Relaxed point defects in B2AsP (P-4m2)

Each is one defect in a periodic cell, named by the atoms that it adds and removes. Nearby atoms may have rearranged, and its site needn't be the most stable one. Unless it was free, the lattice is the bulk crystal's, which may come from another functional.

B in place of one P atom (As36B73P35, charge -2), relaxed in r2SCAN:
144
Lattice="0 9.8794 -9.3224 9.8794 0 -9.3224 -9.8794 0 -9.3224" pbc="T T T"
As 0.002 6.592 -23.307
B 0.001 4.943 -22.081
B -3.295 8.234 -22.08
B 0.001 8.249 -22.092
B 3.292 8.249 -22.092
P -1.645 4.935 -20.972
P 1.646 4.935 -20.97
P -4.942 8.238 -20.971
P -1.643 8.235 -20.979
P 1.646 8.236 -20.98
P 4.935 8.235 -20.979
B -1.631 3.292 -19.859
B 1.646 3.296 -19.858
B -4.942 6.586 -19.872
B -1.645 6.587 -19.872
B 1.647 6.589 -19.873
B 4.939 6.587 -19.872
B -8.232 9.877 -19.859
As 0.015 0.035 -18.612
As -3.288 3.291 -18.643
As 0.014 3.259 -18.612
As 3.279 3.26 -18.613
As -6.587 6.594 -18.642
As -3.294 6.587 -18.644
As 0.001 6.577 -18.643
As 3.293 6.579 -18.643
B -3.289 4.939 -17.418
B 0.007 4.93 -17.423
B 3.286 4.931 -17.424
B -6.594 8.242 -17.423
B -3.298 8.234 -17.419
B 0 8.23 -17.422
B 3.293 8.23 -17.422
B 6.59 8.234 -17.418
B 0.133 1.647 -17.324
P -1.6 1.647 -16.32
B 1.647 1.647 -16.315
P -4.939 4.941 -16.313
P -1.639 4.933 -16.314
P 1.647 4.894 -16.307
P 4.932 4.933 -16.314
P -4.947 8.241 -16.313
P -1.648 8.233 -16.314
P 1.646 8.224 -16.312
P 4.94 8.233 -16.313
P 8.24 8.241 -16.314
P -8.233 8.279 -16.306
B 1.647 0.133 -15.306
B 1.647 3.162 -15.305
B -1.638 0.007 -15.205
B -4.936 3.293 -15.207
B -1.636 3.286 -15.206
B 4.93 3.286 -15.206
B -8.233 6.608 -15.219
B -4.941 6.591 -15.21
B -1.645 6.583 -15.211
B 1.647 6.565 -15.22
B 4.939 6.583 -15.211
B 8.234 6.59 -15.211
B 1.647 9.877 -15.21
As -3.286 0.001 -13.984
As 0.035 0.014 -14.015
As 3.258 0.015 -14.015
As -6.585 3.295 -13.983
As -3.284 3.293 -13.985
As 0.036 3.28 -14.014
As 3.259 3.28 -14.014
As 6.577 3.292 -13.985
As -6.59 6.593 -13.984
As -3.293 6.587 -13.983
As 0.004 6.58 -13.985
As 3.29 6.58 -13.985
As 6.586 6.587 -13.983
B -6.59 1.646 -12.756
B -3.296 1.647 -12.756
B -0.003 1.646 -12.771
B 3.296 1.647 -12.771
B 6.589 1.646 -12.757
B -6.588 4.943 -12.758
B -3.294 4.939 -12.757
B 0.002 4.924 -12.77
B 3.292 4.924 -12.77
B 6.586 4.938 -12.758
B -3.292 8.235 -12.757
B 0.002 8.229 -12.759
B 3.291 8.229 -12.759
P -1.642 1.647 -11.658
P 1.647 1.647 -11.664
P 4.935 1.647 -11.658
P -1.641 4.939 -11.656
P 1.646 4.938 -11.658
P 4.935 4.939 -11.657
P -8.233 1.647 -11.642
P -4.943 1.647 -11.648
P 8.235 1.647 -11.648
P -4.942 4.936 -11.649
P -1.644 8.238 -11.649
P 1.646 8.238 -11.647
B 1.647 0.004 -10.551
B 1.647 3.29 -10.551
B -4.956 0.002 -10.537
B -1.65 0.002 -10.549
B 4.945 0.002 -10.548
B 8.25 0.002 -10.537
B -4.956 3.292 -10.537
B -1.651 3.292 -10.549
B 4.944 3.293 -10.549
B -1.644 6.586 -10.549
B 1.647 6.584 -10.55
As -6.6 0.034 -9.29
As -3.3 0.004 -9.321
As -0.001 -0.001 -9.323
As 3.295 0 -9.323
As 6.594 0.004 -9.32
As -3.3 3.291 -9.321
As -0.001 3.295 -9.323
As 3.294 3.295 -9.323
As -3.293 6.587 -9.322
As 0.001 6.595 -9.319
B -3.316 1.647 -8.087
B -0.004 1.646 -8.097
B 3.297 1.647 -8.097
B 6.609 1.647 -8.087
B -3.298 4.938 -8.096
B 0 4.942 -8.099
B 3.293 4.942 -8.099
B 0.007 8.242 -8.101
B -6.72 1.646 -8.002
P -4.987 1.647 -6.999
P -1.657 1.647 -6.994
P 1.646 1.647 -6.992
P 4.949 1.647 -6.993
P -1.648 4.941 -6.992
P 1.646 4.949 -6.99
B -4.949 0.008 -5.884
B -1.65 0.001 -5.885
B 4.943 0.001 -5.885
B -1.65 3.293 -5.885
B 1.647 3.296 -5.888
As -3.302 0.001 -4.663
As -0.001 -0.001 -4.661
As 3.295 -0.001 -4.66
As -0.001 3.295 -4.661
B 0.003 1.647 -3.434
